Relaxed structures from a DFT study of the reaction N2* → 2 N* on Rh(111) precovered with 4.0 NH per nm²

They can include metastable forms and reference structures, such as a clean host or a free molecule. Learned potentials proposed many of the starting structures, and made any amorphous part.

A slab (H4N4Rh64), relaxed in rev-vdW-DF2 with the first 32 atoms held:
72
Lattice="10.7803 0 0 -5.3901 9.336 0 0 0 22.5" pbc="T T F"
Rh 0 1.556 6
Rh 2.695 1.556 6
Rh 5.39 1.556 6
Rh 8.085 1.556 6
Rh -1.347 3.89 6
Rh 1.347 3.89 6
Rh 4.043 3.89 6
Rh 6.738 3.89 6
Rh -2.695 6.224 6
Rh 0 6.224 6
Rh 2.695 6.224 6
Rh 5.39 6.224 6
Rh -4.043 8.558 6
Rh -1.348 8.558 6
Rh 1.348 8.558 6
Rh 4.043 8.558 6
Rh 1.347 0.778 8.2
Rh 4.043 0.778 8.2
Rh 6.738 0.778 8.2
Rh 9.433 0.778 8.2
Rh 0 3.112 8.2
Rh 2.695 3.112 8.2
Rh 5.39 3.112 8.2
Rh 8.085 3.112 8.2
Rh -1.347 5.446 8.2
Rh 1.347 5.446 8.2
Rh 4.043 5.446 8.2
Rh 6.738 5.446 8.2
Rh -2.695 7.78 8.2
Rh 0 7.78 8.2
Rh 2.695 7.78 8.2
Rh 5.39 7.78 8.2
Rh 5.388 0.004 10.341
Rh 2.693 4.668 10.344
Rh 2.698 0.007 10.354
Rh 8.078 0.002 10.359
Rh 10.773 0.001 10.364
Rh -1.344 2.328 10.376
Rh 1.35 2.333 10.39
Rh 4.039 2.332 10.399
Rh 6.732 2.325 10.381
Rh 0.006 4.67 10.359
Rh 5.38 4.668 10.369
Rh 8.079 4.666 10.369
Rh -1.338 7.011 10.361
Rh 1.351 7.005 10.382
Rh 4.044 7 10.38
Rh 6.73 7.012 10.364
Rh -1.352 3.948 12.539
Rh 6.732 3.894 12.541
Rh -2.704 6.242 12.535
Rh -0.044 6.212 12.508
Rh 5.427 6.27 12.519
Rh 2.675 1.556 12.579
Rh 5.394 1.606 12.622
Rh 8.086 1.613 12.604
Rh 1.301 3.927 12.614
Rh 4.072 3.892 12.623
Rh 2.707 6.281 12.619
Rh -4.01 8.52 12.633
Rh -1.346 8.531 12.62
Rh 1.335 8.547 12.621
Rh 4.001 8.537 12.625
Rh -0.003 1.579 12.777
N 5.375 0.019 13.809
N 2.688 4.691 13.788
N 1.446 0.725 13.862
N 9.314 0.746 13.856
H 5.367 0.002 14.836
H 2.678 4.69 14.815
H 1.49 0.691 14.887
H 9.271 0.716 14.882
